Relaxed structures: I4/mmm Ca4P2O(001) on P41212 SiO2(001)

5 cells of Ca4P2O(001) on 4 of SiO2(001), with [120] along [100]; the film is strained by −1.2% and −1.2% in the plane and +0.7% along its normal. The learned potential PET-MAD placed the film on the substrate, for up to three pairs of terminations. DFT then relaxed up to 6 Å on each side of the interface, with the rest of the substrate held and the rest of the film rigid, and the same atoms of each slab alone.

The interface (60 Ca, 103 O, 30 P and 44 Si atoms), relaxed in r2SCAN+rVV10:
237
Lattice="9.9073 0 0 0 9.9073 0 0 0 53.76" pbc="T T F"
O 3.043 1.301 6.749
O 7.996 1.301 6.749
O 3.043 6.255 6.749
O 7.996 6.255 6.749
Si 1.907 0.943 7.675
Si 6.86 0.943 7.675
Si 1.907 5.896 7.675
Si 6.86 5.896 7.675
O 1.261 4.457 7.974
O 6.215 4.457 7.974
O 1.261 9.41 7.974
O 6.215 9.41 7.974
O 1.221 1.936 8.746
O 6.175 1.936 8.746
O 1.221 6.889 8.746
O 6.175 6.889 8.746
Si 1.504 3.454 9.221
Si 6.458 3.454 9.221
Si 1.504 8.407 9.221
Si 6.458 8.407 9.221
O 3.039 3.633 9.694
O 7.993 3.633 9.694
O 3.039 8.587 9.694
O 7.993 8.587 9.694
O 0.56 3.786 10.482
O 5.514 3.786 10.482
O 0.56 8.74 10.482
O 5.514 8.74 10.482
Si 3.986 3.989 10.949
Si 8.94 3.989 10.949
Si 3.986 8.943 10.949
Si 8.94 8.943 10.949
O 3.769 0.571 11.393
O 8.722 0.571 11.393
O 3.769 5.525 11.393
O 8.722 5.525 11.393
O 3.651 3.046 12.214
O 8.605 3.046 12.214
O 3.651 7.999 12.214
O 8.605 7.999 12.214
Si 3.441 1.513 12.664
Si 8.395 1.513 12.664
Si 3.441 6.466 12.664
Si 8.395 6.466 12.664
O 1.908 1.303 13.114
O 6.862 1.303 13.114
O 1.908 6.256 13.114
O 6.862 6.256 13.114
O 4.385 1.174 13.928
O 9.338 1.174 13.928
O 4.385 6.128 13.928
O 9.338 6.128 13.928
Si 0.964 0.964 14.377
Si 5.918 0.964 14.377
Si 0.964 5.918 14.377
Si 5.918 5.918 14.377
O 1.174 4.385 14.827
O 6.128 4.385 14.827
O 1.174 9.338 14.827
O 6.128 9.338 14.827
O 1.303 1.908 15.641
O 6.256 1.908 15.641
O 1.303 6.862 15.641
O 6.256 6.862 15.641
Si 1.513 3.441 16.091
Si 6.466 3.441 16.091
Si 1.513 8.395 16.091
Si 6.466 8.395 16.091
O 3.046 3.651 16.541
O 7.999 3.651 16.541
O 3.046 8.605 16.541
O 7.999 8.605 16.541
O 0.569 3.779 17.355
O 5.523 3.779 17.355
O 0.569 8.733 17.355
O 5.523 8.733 17.355
Si 3.989 3.989 17.805
Si 8.943 3.989 17.805
Si 3.989 8.943 17.805
Si 8.943 8.943 17.805
O 3.779 0.569 18.255
O 8.733 0.569 18.255
O 3.779 5.523 18.255
O 8.733 5.523 18.255
O 3.651 3.046 19.069
O 8.605 3.046 19.069
O 3.651 7.999 19.069
O 8.605 7.999 19.069
Si 3.441 1.513 19.519
Si 8.395 1.513 19.519
Si 3.441 6.466 19.519
Si 8.395 6.466 19.519
O 1.857 6.335 19.811
O 6.815 6.384 19.855
O 1.947 1.164 20.009
O 6.929 1.155 20.12
O 4.434 1.095 20.765
O 9.397 1.217 20.773
O 9.285 6.133 20.798
O 4.327 6.232 20.826
Si 0.948 5.874 21.049
Si 5.894 5.97 21.102
O 1.159 4.283 21.221
Si 0.988 0.938 21.29
O 6.042 4.377 21.276
Si 5.926 0.927 21.384
O 1.017 9.358 21.943
O 6.172 9.422 22.196
O 1.336 6.731 22.355
O 6.315 6.814 22.417
O 1.47 1.972 22.453
O 6.178 2.054 22.518
Si 1.701 3.576 22.574
Si 6.506 3.628 22.628
O 8.105 3.87 22.7
O 3.232 4.066 22.738
Si 1.327 8.198 23.034
Si 6.344 8.194 23.259
O 2.789 8.454 23.651
O 0.745 4.103 23.768
O 5.635 4.293 23.841
Si 9.04 4.253 23.979
Si 4.031 4.496 24.113
O 8.801 5.842 24.203
O 7.656 8.207 24.234
O 0.259 8.181 24.263
O 5.204 8.175 24.431
O 3.609 6.072 24.506
Si 3.659 7.726 24.826
Si 8.908 7.308 24.896
O 8.595 3.239 25.116
O 3.409 3.575 25.233
Ca 9.384 1.282 25.806
Ca 2.361 5.229 26.468
Ca 4.124 2.155 26.737
Ca 6.159 8.018 26.729
Ca 7.713 4.019 26.946
P 3.201 8.384 26.867
P 8.925 6.986 27.078
P 6.962 0.981 27.335
P 1.101 2.861 27.49
P 5.106 4.892 27.53
Ca 1.099 7.876 29.111
Ca 4.074 6.835 29.3
O 6.067 7.899 29.292
Ca 8.06 8.922 29.313
Ca 2.02 0.976 29.392
O 4.041 1.891 29.373
Ca 9.013 1.893 29.373
O 8.025 3.928 29.389
Ca 0.139 4.842 29.389
Ca 5.09 9.868 29.405
Ca 6.03 2.91 29.453
Ca 3.082 3.911 29.472
O 2.06 5.91 29.5
Ca 7.001 5.905 29.484
O 0.128 9.805 29.653
P 7.037 0.932 31.416
P 1.092 2.913 31.416
P 5.055 4.895 31.416
P 9.018 6.876 31.416
P 3.074 8.858 31.416
Ca 4.063 1.922 31.976
Ca 8.026 3.903 31.976
Ca 2.082 5.885 31.976
Ca 6.045 7.866 31.976
Ca 0.101 9.848 31.976
Ca 7.035 0.932 34.291
Ca 1.091 2.913 34.291
Ca 5.054 4.895 34.291
Ca 9.017 6.876 34.291
Ca 3.072 8.858 34.291
P 4.063 1.923 34.852
P 8.026 3.905 34.852
P 2.082 5.886 34.852
P 6.045 7.868 34.852
P 0.1 9.849 34.852
Ca 2.082 0.932 36.913
O 7.036 0.933 36.912
Ca 9.017 1.923 36.913
O 1.091 2.914 36.912
Ca 6.045 2.914 36.913
Ca 3.073 3.904 36.913
Ca 0.1 4.895 36.913
O 5.054 4.895 36.912
Ca 7.036 5.886 36.913
Ca 4.063 6.877 36.913
O 9.017 6.877 36.912
Ca 1.091 7.867 36.913
O 3.073 8.858 36.912
Ca 8.026 8.858 36.913
Ca 5.054 9.849 36.913
P 4.064 1.923 38.975
P 8.027 3.904 38.975
P 2.083 5.886 38.975
P 6.046 7.867 38.975
P 0.101 9.849 38.975
Ca 7.036 0.931 39.535
Ca 1.091 2.913 39.535
Ca 5.054 4.894 39.535
Ca 9.017 6.875 39.535
Ca 3.073 8.857 39.535
Ca 4.063 1.923 41.849
Ca 8.026 3.904 41.849
Ca 2.082 5.885 41.849
Ca 6.045 7.867 41.849
Ca 0.1 9.848 41.849
P 7.035 0.933 42.411
P 1.091 2.914 42.411
P 5.054 4.896 42.411
P 9.017 6.877 42.411
P 3.073 8.859 42.411
Ca 2.079 0.929 44.484
O 4.063 1.921 44.521
Ca 9.013 1.92 44.481
Ca 6.042 2.91 44.484
Ca 3.069 3.902 44.481
O 8.025 3.902 44.521
Ca 0.098 4.892 44.484
O 2.081 5.884 44.521
Ca 7.032 5.883 44.481
Ca 4.061 6.873 44.484
Ca 1.087 7.865 44.481
O 6.044 7.865 44.521
Ca 8.024 8.855 44.484
O 0.1 9.847 44.521
Ca 5.05 9.846 44.481
P 7.034 0.928 46.563
P 1.089 2.91 46.563
P 5.053 4.891 46.563
P 9.015 6.873 46.563
P 3.071 8.854 46.563
Ca 4.062 1.925 47.016
Ca 8.025 3.907 47.016
Ca 2.08 5.888 47.016
Ca 6.043 7.87 47.016
Ca 0.099 9.851 47.016

The strained slab of I4/mmm Ca4P2O(001) alone (60 Ca, 15 O and 30 P atoms), relaxed in r2SCAN+rVV10:
105
Lattice="9.9073 0 0 0 9.9073 0 0 0 33.6" pbc="T T F"
Ca 4.058 1.896 6.718
Ca 8.027 3.877 6.718
Ca 2.082 5.858 6.718
Ca 6.045 7.84 6.718
Ca 0.098 9.824 6.718
P 7.036 0.903 7.165
P 1.09 2.885 7.165
P 5.053 4.867 7.165
P 9.016 6.848 7.165
P 3.071 8.83 7.165
Ca 2.082 0.903 9.232
O 4.062 1.895 9.172
Ca 9.016 1.895 9.232
Ca 6.044 2.885 9.228
Ca 3.072 3.877 9.232
O 8.025 3.876 9.172
Ca 0.099 4.867 9.231
O 2.081 5.858 9.172
Ca 7.033 5.857 9.231
Ca 4.062 6.85 9.23
Ca 1.09 7.839 9.229
O 6.044 7.839 9.172
Ca 8.026 8.828 9.231
O 0.1 9.821 9.175
Ca 5.055 9.822 9.23
P 7.035 0.905 11.306
P 1.091 2.887 11.306
P 5.054 4.868 11.306
P 9.017 6.85 11.306
P 3.073 8.831 11.306
Ca 4.062 1.895 11.866
Ca 8.025 3.876 11.866
Ca 2.081 5.858 11.866
Ca 6.044 7.839 11.866
Ca 0.099 9.821 11.866
Ca 7.034 0.905 14.181
Ca 1.09 2.886 14.181
Ca 5.053 4.868 14.181
Ca 9.016 6.849 14.181
Ca 3.071 8.831 14.181
P 4.062 1.897 14.742
P 8.025 3.878 14.742
P 2.081 5.86 14.742
P 6.044 7.841 14.742
P 0.099 9.823 14.742
Ca 2.081 0.905 16.803
O 7.035 0.906 16.802
Ca 9.016 1.896 16.803
O 1.09 2.887 16.802
Ca 6.044 2.887 16.803
Ca 3.072 3.878 16.803
Ca 0.099 4.868 16.803
O 5.053 4.869 16.802
Ca 7.035 5.859 16.803
Ca 4.062 6.85 16.803
O 9.016 6.85 16.802
Ca 1.09 7.841 16.803
O 3.072 8.832 16.802
Ca 8.025 8.831 16.803
Ca 5.053 9.822 16.803
P 4.063 1.896 18.865
P 8.026 3.877 18.865
P 2.082 5.859 18.865
P 6.045 7.84 18.865
P 0.1 9.822 18.865
Ca 7.035 0.904 19.425
Ca 1.09 2.886 19.425
Ca 5.053 4.867 19.425
Ca 9.016 6.849 19.425
Ca 3.072 8.83 19.425
Ca 4.062 1.896 21.739
Ca 8.025 3.877 21.739
Ca 2.081 5.859 21.739
Ca 6.044 7.84 21.739
Ca 0.099 9.822 21.739
P 7.034 0.906 22.301
P 1.09 2.887 22.301
P 5.053 4.869 22.301
P 9.016 6.85 22.301
P 3.071 8.832 22.301
Ca 2.078 0.902 24.374
O 4.061 1.894 24.411
Ca 9.012 1.893 24.371
Ca 6.041 2.884 24.374
Ca 3.068 3.875 24.371
O 8.024 3.876 24.411
Ca 0.097 4.865 24.374
O 2.08 5.857 24.411
Ca 7.031 5.856 24.371
Ca 4.06 6.846 24.374
Ca 1.086 7.838 24.371
O 6.043 7.839 24.411
Ca 8.023 8.828 24.374
O 0.099 9.82 24.411
Ca 5.049 9.819 24.371
P 7.033 0.901 26.453
P 1.088 2.883 26.453
P 5.051 4.864 26.453
P 9.014 6.846 26.453
P 3.07 8.827 26.453
Ca 4.061 1.899 26.906
Ca 8.024 3.88 26.906
Ca 2.079 5.862 26.906
Ca 6.042 7.843 26.906
Ca 0.098 9.825 26.906

The interface (60 Ca, 103 O, 30 P and 44 Si atoms), relaxed in r2SCAN+rVV10:
237
Lattice="9.9073 0 0 0 9.9073 0 0 0 53.76" pbc="T T F"
O 4.165 1.311 7.15
O 9.119 1.311 7.15
O 4.165 6.264 7.15
O 9.119 6.264 7.15
Si 0.475 0.944 7.895
Si 5.429 0.944 7.895
Si 0.475 5.897 7.895
Si 5.429 5.897 7.895
O 1.103 4.433 8.062
O 6.056 4.433 8.062
O 1.103 9.386 8.062
O 6.056 9.386 8.062
O 1.343 1.916 8.831
O 6.297 1.916 8.831
O 1.343 6.87 8.831
O 6.297 6.87 8.831
Si 1.529 3.457 9.281
Si 6.483 3.457 9.281
Si 1.529 8.41 9.281
Si 6.483 8.41 9.281
O 3.064 3.669 9.718
O 8.017 3.669 9.718
O 3.064 8.622 9.718
O 8.017 8.622 9.718
O 0.587 3.775 10.56
O 5.54 3.775 10.56
O 0.587 8.728 10.56
O 5.54 8.728 10.56
Si 4 3.99 10.993
Si 8.954 3.99 10.993
Si 4 8.944 10.993
Si 8.954 8.944 10.993
O 3.791 0.576 11.431
O 8.744 0.576 11.431
O 3.791 5.53 11.431
O 8.744 5.53 11.431
O 3.651 3.046 12.251
O 8.605 3.046 12.251
O 3.651 7.999 12.251
O 8.605 7.999 12.251
Si 3.441 1.513 12.701
Si 8.395 1.513 12.701
Si 3.441 6.466 12.701
Si 8.395 6.466 12.701
O 1.908 1.303 13.151
O 6.862 1.303 13.151
O 1.908 6.256 13.151
O 6.862 6.256 13.151
O 4.385 1.174 13.965
O 9.338 1.174 13.965
O 4.385 6.128 13.965
O 9.338 6.128 13.965
Si 0.964 0.964 14.415
Si 5.918 0.964 14.415
Si 0.964 5.918 14.415
Si 5.918 5.918 14.415
O 1.174 4.385 14.865
O 6.128 4.385 14.865
O 1.174 9.338 14.865
O 6.128 9.338 14.865
O 1.303 1.908 15.679
O 6.256 1.908 15.679
O 1.303 6.862 15.679
O 6.256 6.862 15.679
Si 1.513 3.441 16.129
Si 6.466 3.441 16.129
Si 1.513 8.395 16.129
Si 6.466 8.395 16.129
O 3.046 3.651 16.578
O 7.999 3.651 16.578
O 3.046 8.605 16.578
O 7.999 8.605 16.578
O 0.569 3.779 17.392
O 5.523 3.779 17.392
O 0.569 8.733 17.392
O 5.523 8.733 17.392
Si 3.989 3.989 17.842
Si 8.943 3.989 17.842
Si 3.989 8.943 17.842
Si 8.943 8.943 17.842
O 3.779 0.569 18.292
O 8.733 0.569 18.292
O 3.779 5.523 18.292
O 8.733 5.523 18.292
O 3.651 3.046 19.106
O 8.605 3.046 19.106
O 3.651 7.999 19.106
O 8.605 7.999 19.106
Si 3.441 1.513 19.556
Si 8.395 1.513 19.556
Si 3.441 6.466 19.556
Si 8.395 6.466 19.556
O 1.883 6.368 19.948
O 1.97 1.027 19.997
O 6.893 1.131 20.03
O 6.881 6.414 20.148
O 9.358 1.176 20.794
O 4.447 1.416 20.823
O 9.363 5.913 20.75
O 4.39 6.151 20.828
Si 0.982 1.371 21.227
Si 5.983 1.536 21.304
Si 0.931 6.351 21.26
Si 5.862 6.481 21.409
O 1.287 2.917 21.542
O 6.638 2.96 21.764
O 0.644 7.839 21.842
O 5.845 7.91 22.188
O 1.719 5.352 22.268
O 1.188 0.409 22.503
O 6.284 5.412 22.525
O 6.012 0.558 22.586
Si 1.831 3.82 22.761
Si 6.722 3.967 23.031
Si 0.902 8.822 23.083
O 3.144 3.032 23.329
Si 5.818 9.053 23.315
O 2.189 8.205 23.818
O 0.705 3.688 23.933
O 8.06 4.14 23.953
O 5.709 3.293 24.116
O 9.632 9.04 24.227
O 9.628 6.254 24.267
O 8.49 1.571 24.356
O 4.583 8.954 24.391
O 7.063 9.029 24.392
Si 4.131 3.534 24.585
Si 9.504 4.726 24.582
O 3.773 5.073 24.59
Si 8.37 0.06 24.792
Si 2.979 9.076 24.946
O 2.527 0.667 24.971
Ca 0.815 1.843 25.293
Ca 7.241 3.006 25.9
Ca 9.326 7.299 26.121
Ca 3.715 5.687 26.549
Ca 5.695 8.999 26.462
P 4.348 2.625 26.718
P 0.034 4.309 26.784
P 8.389 0.225 27.011
P 6.472 6.384 27.049
P 2.587 8.237 26.979
Ca 3.417 0.471 28.755
Ca 2.428 3.363 28.879
Ca 5.454 4.384 28.941
Ca 8.331 5.351 28.933
O 5.42 9.35 28.917
Ca 6.405 1.402 29.035
Ca 9.374 2.377 28.95
O 3.423 5.358 29.022
Ca 1.433 6.329 29.016
Ca 0.517 9.32 28.952
O 9.416 7.333 29.118
Ca 4.46 7.353 29.126
Ca 7.421 8.27 29.074
O 1.451 1.407 29.206
O 7.394 3.338 29.202
P 8.391 0.4 30.995
P 4.428 2.381 30.995
P 0.465 4.363 30.995
P 6.41 6.344 30.995
P 2.447 8.326 30.995
Ca 1.455 1.391 31.555
Ca 7.399 3.373 31.555
Ca 3.436 5.354 31.555
Ca 9.381 7.336 31.555
Ca 5.418 9.317 31.555
Ca 8.39 0.4 33.87
Ca 4.427 2.381 33.87
Ca 0.464 4.363 33.87
Ca 6.408 6.344 33.87
Ca 2.445 8.326 33.87
P 1.455 1.39 34.431
P 7.399 3.371 34.431
P 3.436 5.353 34.431
P 9.381 7.334 34.431
P 5.418 9.316 34.431
Ca 3.436 0.4 36.492
O 8.39 0.399 36.491
Ca 6.409 1.39 36.492
O 4.427 2.381 36.491
Ca 9.38 2.381 36.492
Ca 2.446 3.372 36.492
O 0.464 4.362 36.491
Ca 5.418 4.363 36.492
Ca 8.39 5.353 36.492
Ca 1.455 6.344 36.492
O 6.409 6.344 36.491
Ca 4.427 7.335 36.492
O 2.446 8.325 36.491
Ca 7.399 8.325 36.492
Ca 0.464 9.316 36.492
P 1.456 1.391 38.554
P 7.4 3.372 38.554
P 3.437 5.353 38.554
P 9.382 7.335 38.554
P 5.419 9.316 38.554
Ca 8.39 0.401 39.114
Ca 4.427 2.382 39.114
Ca 0.464 4.364 39.114
Ca 6.409 6.345 39.114
Ca 2.446 8.326 39.114
Ca 1.455 1.391 41.428
Ca 7.399 3.372 41.428
Ca 3.436 5.354 41.428
Ca 9.38 7.335 41.428
Ca 5.418 9.316 41.428
P 8.39 0.399 41.99
P 4.427 2.381 41.99
P 0.464 4.362 41.99
P 6.408 6.343 41.99
P 2.446 8.325 41.99
Ca 3.434 0.403 44.063
O 1.454 1.392 44.1
Ca 6.405 1.393 44.06
Ca 9.378 2.384 44.063
Ca 2.442 3.374 44.06
O 7.399 3.374 44.1
Ca 5.415 4.366 44.063
O 3.436 5.355 44.1
Ca 8.386 5.356 44.06
Ca 1.452 6.347 44.063
Ca 4.423 7.338 44.06
O 9.38 7.337 44.1
Ca 7.397 8.329 44.063
Ca 0.46 9.319 44.06
O 5.417 9.318 44.1
P 8.388 0.404 46.142
P 4.426 2.385 46.142
P 0.463 4.366 46.142
P 6.407 6.348 46.142
P 2.444 8.329 46.142
Ca 1.453 1.388 46.595
Ca 7.398 3.369 46.595
Ca 3.435 5.351 46.595
Ca 9.379 7.332 46.595
Ca 5.416 9.313 46.595
